Relaxed structures from a DFT study of SiHI3 adsorbed on Ni/Si-terminated NiSi(111)

They can include metastable forms and reference structures, such as a clean host or a free molecule. Learned potentials proposed many of the starting structures, and made any amorphous part.

A slab (HI3Ni42Si49), relaxed in rev-vdW-DF2 with the first 51 atoms held:
95
Lattice="12.2077 0 0 -3.6401 9.4845 0 0 0 27.5" pbc="T T F"
Si 10.925 0.632 6
Si 5.643 3.794 6
Si 0.36 6.955 6
Ni 10.224 2.833 6.214
Ni 4.942 5.995 6.214
Ni -0.341 9.156 6.214
Si 5.426 0.475 6.349
Si 0.144 3.637 6.349
Si 7.069 6.798 6.349
Si 1.746 1.488 6.425
Si 8.671 4.65 6.425
Si 3.389 7.811 6.425
Ni 3.874 2.291 6.56
Ni -1.409 5.453 6.56
Ni 5.516 8.614 6.56
Si 8.455 1.331 6.774
Si 3.172 4.492 6.774
Si -2.11 7.654 6.774
Ni 6.365 2.25 7.511
Ni 1.083 5.412 7.511
Ni 8.008 8.573 7.511
Ni -0.119 1.743 7.78
Ni 6.806 4.905 7.78
Ni 1.523 8.066 7.78
Si 9.998 2.662 8.517
Si 4.716 5.824 8.517
Si -0.567 8.985 8.517
Ni 2.372 1.702 8.731
Ni 9.297 4.863 8.731
Ni 4.015 8.025 8.731
Si 6.102 0.357 8.942
Si 4.499 2.505 8.866
Si 0.82 3.518 8.942
Si -0.783 5.667 8.866
Si 7.745 6.68 8.942
Si 6.142 8.828 8.866
Ni 8.229 1.16 9.077
Ni 2.947 4.321 9.077
Ni -2.336 7.483 9.077
Si 0.603 0.2 9.291
Si 7.528 3.361 9.291
Si 2.246 6.522 9.291
Ni 10.721 1.119 10.028
Ni 5.438 4.28 10.028
Ni 0.156 7.441 10.028
Ni 4.236 0.612 10.296
Ni -1.046 3.773 10.296
Ni 5.879 6.934 10.296
Si 2.147 1.531 11.033
Si 9.072 4.692 11.033
Si 3.789 7.854 11.033
Ni 6.725 0.555 11.226
Ni 8.368 6.878 11.227
Ni 1.423 3.726 11.262
Si 8.862 1.343 11.419
Si 3.575 4.501 11.415
Si -0.112 5.548 11.446
Si -1.702 7.677 11.406
Si 5.173 2.364 11.491
Si 6.808 8.688 11.481
Ni 7.307 3.166 11.578
Ni 2.029 6.33 11.573
Ni -3.261 9.477 11.56
Si -0.314 2.211 11.805
Si 6.608 5.384 11.797
Si 1.327 8.55 11.796
Ni 4.492 6.297 12.536
Ni -0.793 9.461 12.54
Ni 9.753 3.134 12.575
Ni -1.997 5.801 12.822
Ni 3.291 2.61 12.853
Ni 4.925 8.93 12.857
Si 6.553 0.303 13.632
Si 8.198 6.605 13.634
Ni 5.709 2.527 13.725
Si 1.29 3.425 13.671
Ni 0.469 5.684 13.66
Ni 7.369 8.836 13.703
Si 0.935 0.036 13.901
Si 2.597 6.375 13.931
Si 9.477 1.222 14.019
Ni -0.514 1.87 14.043
Si 7.838 3.2 13.959
Si 4.212 4.407 14.041
Ni 6.423 5.026 13.992
Si -1.051 7.56 14.035
Ni 1.153 8.186 13.989
Si -1.082 4.127 14.128
Si 5.838 7.229 14.245
Si 4.188 0.905 14.252
H -0.482 1.758 15.898
I 10.24 4.441 16.89
Si -0.278 2.549 17.215
I 2.016 3.478 17.229
I 11.357 1.282 19.251

A slab (HI3Ni42Si49), relaxed in rev-vdW-DF2 with the first 51 atoms held:
95
Lattice="12.2077 0 0 -3.6401 9.4845 0 0 0 27.5" pbc="T T F"
Si 10.925 0.632 6
Si 5.643 3.794 6
Si 0.36 6.955 6
Ni 10.224 2.833 6.214
Ni 4.942 5.995 6.214
Ni -0.341 9.156 6.214
Si 5.426 0.475 6.349
Si 0.144 3.637 6.349
Si 7.069 6.798 6.349
Si 1.746 1.488 6.425
Si 8.671 4.65 6.425
Si 3.389 7.811 6.425
Ni 3.874 2.291 6.56
Ni -1.409 5.453 6.56
Ni 5.516 8.614 6.56
Si 8.455 1.331 6.774
Si 3.172 4.492 6.774
Si -2.11 7.654 6.774
Ni 6.365 2.25 7.511
Ni 1.083 5.412 7.511
Ni 8.008 8.573 7.511
Ni -0.119 1.743 7.78
Ni 6.806 4.905 7.78
Ni 1.523 8.066 7.78
Si 9.998 2.662 8.517
Si 4.716 5.824 8.517
Si -0.567 8.985 8.517
Ni 2.372 1.702 8.731
Ni 9.297 4.863 8.731
Ni 4.015 8.025 8.731
Si 6.102 0.357 8.942
Si 4.499 2.505 8.866
Si 0.82 3.518 8.942
Si -0.783 5.667 8.866
Si 7.745 6.68 8.942
Si 6.142 8.828 8.866
Ni 8.229 1.16 9.077
Ni 2.947 4.321 9.077
Ni -2.336 7.483 9.077
Si 0.603 0.2 9.291
Si 7.528 3.361 9.291
Si 2.246 6.522 9.291
Ni 10.721 1.119 10.028
Ni 5.438 4.28 10.028
Ni 0.156 7.441 10.028
Ni 4.236 0.612 10.296
Ni -1.046 3.773 10.296
Ni 5.879 6.934 10.296
Si 2.147 1.531 11.033
Si 9.072 4.692 11.033
Si 3.789 7.854 11.033
Ni 6.724 0.552 11.226
Ni 8.368 6.878 11.224
Ni 1.429 3.729 11.258
Si 8.861 1.333 11.423
Si 3.576 4.499 11.415
Si -1.705 7.675 11.408
Si 5.177 2.362 11.492
Si -0.111 5.546 11.457
Si 6.812 8.686 11.491
Ni 0.38 0.001 11.574
Ni 7.309 3.166 11.58
Ni 2.026 6.329 11.58
Si -0.309 2.215 11.769
Si 6.611 5.385 11.798
Si 1.325 8.551 11.796
Ni 4.494 6.295 12.53
Ni -0.793 9.46 12.546
Ni 9.747 3.127 12.558
Ni -1.99 5.788 12.826
Ni 3.297 2.606 12.856
Ni 4.926 8.928 12.862
Si 6.554 0.3 13.633
Si 8.205 6.604 13.629
Ni 5.715 2.523 13.726
Si 1.291 3.398 13.669
Ni 0.467 5.664 13.692
Ni 7.371 8.835 13.717
Si 0.938 0.038 13.934
Si 2.602 6.371 13.929
Si 9.493 1.219 14.041
Ni -0.51 1.842 13.951
Si 7.848 3.191 13.963
Si 4.221 4.404 14.036
Ni 6.431 5.02 13.993
Si -1.058 7.558 14.023
Ni 1.154 8.18 13.987
Si -1.071 4.071 14.115
Si 5.844 7.222 14.241
Si 4.19 0.902 14.263
H 0.603 5.988 16.383
I 10.031 4.408 16.857
I 1.656 3.08 17.402
Si 0.189 5.044 17.463
I 0.158 6.127 19.657

A slab (HI3Ni42Si49), relaxed in rev-vdW-DF2 with the first 51 atoms held:
95
Lattice="12.2077 0 0 -3.6401 9.4845 0 0 0 27.5" pbc="T T F"
Si 10.925 0.632 6
Si 5.643 3.794 6
Si 0.36 6.955 6
Ni 10.224 2.833 6.214
Ni 4.942 5.995 6.214
Ni -0.341 9.156 6.214
Si 5.426 0.475 6.349
Si 0.144 3.637 6.349
Si 7.069 6.798 6.349
Si 1.746 1.488 6.425
Si 8.671 4.65 6.425
Si 3.389 7.811 6.425
Ni 3.874 2.291 6.56
Ni -1.409 5.453 6.56
Ni 5.516 8.614 6.56
Si 8.455 1.331 6.774
Si 3.172 4.492 6.774
Si -2.11 7.654 6.774
Ni 6.365 2.25 7.511
Ni 1.083 5.412 7.511
Ni 8.008 8.573 7.511
Ni -0.119 1.743 7.78
Ni 6.806 4.905 7.78
Ni 1.523 8.066 7.78
Si 9.998 2.662 8.517
Si 4.716 5.824 8.517
Si -0.567 8.985 8.517
Ni 2.372 1.702 8.731
Ni 9.297 4.863 8.731
Ni 4.015 8.025 8.731
Si 6.102 0.357 8.942
Si 4.499 2.505 8.866
Si 0.82 3.518 8.942
Si -0.783 5.667 8.866
Si 7.745 6.68 8.942
Si 6.142 8.828 8.866
Ni 8.229 1.16 9.077
Ni 2.947 4.321 9.077
Ni -2.336 7.483 9.077
Si 0.603 0.2 9.291
Si 7.528 3.361 9.291
Si 2.246 6.522 9.291
Ni 10.721 1.119 10.028
Ni 5.438 4.28 10.028
Ni 0.156 7.441 10.028
Ni 4.236 0.612 10.296
Ni -1.046 3.773 10.296
Ni 5.879 6.934 10.296
Si 2.147 1.531 11.033
Si 9.072 4.692 11.033
Si 3.789 7.854 11.033
Ni 6.718 0.56 11.238
Ni 1.439 3.715 11.227
Ni 8.367 6.88 11.227
Si 8.86 1.345 11.417
Si 3.578 4.51 11.413
Si -1.702 7.671 11.413
Si 5.17 2.374 11.476
Si -0.109 5.529 11.48
Si 6.811 8.688 11.483
Ni 0.379 0 11.556
Ni 7.305 3.168 11.576
Ni 2.026 6.328 11.575
Si -0.323 2.223 11.82
Si 6.608 5.388 11.797
Si 1.329 8.545 11.789
Ni 4.487 6.302 12.544
Ni 9.764 3.141 12.554
Ni -0.806 9.466 12.558
Ni 3.286 2.622 12.838
Ni -2 5.783 12.839
Ni 4.931 8.934 12.857
Si 6.559 0.289 13.646
Si 1.28 3.462 13.623
Si 8.199 6.623 13.634
Ni 5.719 2.526 13.71
Ni 0.448 5.697 13.706
Ni 7.366 8.852 13.708
Si 0.93 0.045 13.904
Si 7.851 3.206 13.943
Si 2.583 6.373 13.938
Si 9.484 1.235 14.025
Ni -0.51 1.889 14.05
Si 4.213 4.405 14.036
Ni 6.426 5.03 13.99
Si -1.066 7.554 14.025
Ni 1.143 8.193 13.982
Si 4.188 0.924 14.208
Si -1.095 4.118 14.215
Si 5.839 7.234 14.246
H -0.372 1.981 15.97
I 2.623 1.073 16.872
Si 0.159 1.444 17.306
I 7.622 8.771 17.747
I -0.232 3.129 19.056

A slab (HI3Ni42Si49), relaxed in rev-vdW-DF2 with the first 51 atoms held:
95
Lattice="12.2077 0 0 -3.6401 9.4845 0 0 0 27.5" pbc="T T F"
Si 10.925 0.632 6
Si 5.643 3.794 6
Si 0.36 6.955 6
Ni 10.224 2.833 6.214
Ni 4.942 5.995 6.214
Ni -0.341 9.156 6.214
Si 5.426 0.475 6.349
Si 0.144 3.637 6.349
Si 7.069 6.798 6.349
Si 1.746 1.488 6.425
Si 8.671 4.65 6.425
Si 3.389 7.811 6.425
Ni 3.874 2.291 6.56
Ni -1.409 5.453 6.56
Ni 5.516 8.614 6.56
Si 8.455 1.331 6.774
Si 3.172 4.492 6.774
Si -2.11 7.654 6.774
Ni 6.365 2.25 7.511
Ni 1.083 5.412 7.511
Ni 8.008 8.573 7.511
Ni -0.119 1.743 7.78
Ni 6.806 4.905 7.78
Ni 1.523 8.066 7.78
Si 9.998 2.662 8.517
Si 4.716 5.824 8.517
Si -0.567 8.985 8.517
Ni 2.372 1.702 8.731
Ni 9.297 4.863 8.731
Ni 4.015 8.025 8.731
Si 6.102 0.357 8.942
Si 4.499 2.505 8.866
Si 0.82 3.518 8.942
Si -0.783 5.667 8.866
Si 7.745 6.68 8.942
Si 6.142 8.828 8.866
Ni 8.229 1.16 9.077
Ni 2.947 4.321 9.077
Ni -2.336 7.483 9.077
Si 0.603 0.2 9.291
Si 7.528 3.361 9.291
Si 2.246 6.522 9.291
Ni 10.721 1.119 10.028
Ni 5.438 4.28 10.028
Ni 0.156 7.441 10.028
Ni 4.236 0.612 10.296
Ni -1.046 3.773 10.296
Ni 5.879 6.934 10.296
Si 2.147 1.531 11.033
Si 9.072 4.692 11.033
Si 3.789 7.854 11.033
Ni 6.724 0.553 11.228
Ni 1.432 3.725 11.248
Ni 8.367 6.878 11.228
Si 8.862 1.338 11.422
Si 3.578 4.5 11.418
Si -1.704 7.672 11.411
Si 5.174 2.362 11.491
Si -0.11 5.543 11.456
Si 6.811 8.688 11.485
Ni 0.381 0 11.57
Ni 7.306 3.165 11.574
Ni 2.028 6.328 11.574
Si -0.312 2.218 11.782
Si 6.608 5.385 11.799
Si 1.326 8.549 11.796
Ni 4.49 6.296 12.537
Ni -0.797 9.458 12.546
Ni 9.752 3.134 12.556
Ni -1.992 5.784 12.83
Ni 3.296 2.608 12.86
Ni 4.928 8.931 12.861
Si 6.556 0.293 13.635
Si 8.204 6.606 13.632
Ni 5.716 2.522 13.725
Si 1.289 3.413 13.659
Ni 0.46 5.674 13.677
Ni 7.37 8.836 13.71
Si 0.936 0.035 13.928
Si 7.847 3.189 13.946
Si 2.591 6.369 13.931
Si 9.495 1.226 14.034
Ni -0.504 1.851 13.975
Si 4.218 4.406 14.042
Ni 6.43 5.021 13.995
Si -1.056 7.552 14.034
Ni 1.15 8.18 13.988
Si -1.065 4.074 14.141
Si 4.196 0.9 14.249
Si 5.842 7.225 14.245
I 9.752 4.517 16.878
I 1.594 4.202 17.369
I 11.422 0.97 17.852
Si -0.593 3.39 18.118
H -0.796 3.752 19.544

A slab (HI3Ni42Si49), relaxed in rev-vdW-DF2 with the first 51 atoms held:
95
Lattice="12.2077 0 0 -3.6401 9.4845 0 0 0 27.5" pbc="T T F"
Si 10.925 0.632 6
Si 5.643 3.794 6
Si 0.36 6.955 6
Ni 10.224 2.833 6.214
Ni 4.942 5.995 6.214
Ni -0.341 9.156 6.214
Si 5.426 0.475 6.349
Si 0.144 3.637 6.349
Si 7.069 6.798 6.349
Si 1.746 1.488 6.425
Si 8.671 4.65 6.425
Si 3.389 7.811 6.425
Ni 3.874 2.291 6.56
Ni -1.409 5.453 6.56
Ni 5.516 8.614 6.56
Si 8.455 1.331 6.774
Si 3.172 4.492 6.774
Si -2.11 7.654 6.774
Ni 6.365 2.25 7.511
Ni 1.083 5.412 7.511
Ni 8.008 8.573 7.511
Ni -0.119 1.743 7.78
Ni 6.806 4.905 7.78
Ni 1.523 8.066 7.78
Si 9.998 2.662 8.517
Si 4.716 5.824 8.517
Si -0.567 8.985 8.517
Ni 2.372 1.702 8.731
Ni 9.297 4.863 8.731
Ni 4.015 8.025 8.731
Si 6.102 0.357 8.942
Si 4.499 2.505 8.866
Si 0.82 3.518 8.942
Si -0.783 5.667 8.866
Si 7.745 6.68 8.942
Si 6.142 8.828 8.866
Ni 8.229 1.16 9.077
Ni 2.947 4.321 9.077
Ni -2.336 7.483 9.077
Si 0.603 0.2 9.291
Si 7.528 3.361 9.291
Si 2.246 6.522 9.291
Ni 10.721 1.119 10.028
Ni 5.438 4.28 10.028
Ni 0.156 7.441 10.028
Ni 4.236 0.612 10.296
Ni -1.046 3.773 10.296
Ni 5.879 6.934 10.296
Si 2.147 1.531 11.033
Si 9.072 4.692 11.033
Si 3.789 7.854 11.033
Ni 6.725 0.556 11.229
Ni 1.441 3.717 11.228
Ni 8.35 6.886 11.265
Si 8.864 1.352 11.41
Si 3.577 4.508 11.411
Si -1.708 7.662 11.418
Si 5.167 2.367 11.472
Si -0.111 5.525 11.493
Si 6.813 8.707 11.454
Ni 0.385 0.006 11.577
Ni 7.307 3.157 11.562
Ni 2.022 6.327 11.572
Si -0.316 2.227 11.797
Si 6.609 5.374 11.807
Si 1.325 8.546 11.797
Ni 9.771 3.14 12.544
Ni -0.791 9.46 12.537
Ni 4.47 6.297 12.568
Ni 4.928 8.958 12.829
Ni 3.286 2.604 12.85
Ni -1.993 5.771 12.863
Si 6.554 0.28 13.634
Si 1.28 3.462 13.637
Ni 5.733 2.511 13.685
Ni 0.43 5.688 13.726
Si 8.205 6.588 13.667
Ni 7.389 8.843 13.677
Si 0.952 0.051 13.936
Si 7.858 3.203 13.912
Si 2.557 6.371 13.944
Si 9.513 1.239 14.036
Ni -0.488 1.862 13.991
Si 4.194 4.375 14.005
Ni 6.409 5.033 14.044
Si -1.065 7.569 14.032
Ni 1.138 8.193 13.991
Si 5.837 7.28 14.144
Si -1.085 4.063 14.249
Si 4.196 0.914 14.251
H 6.461 5.016 15.934
I 4.744 7.582 16.882
Si 5.722 5.268 17.274
I 3.874 3.639 17.5
I 7.189 5.285 19.255
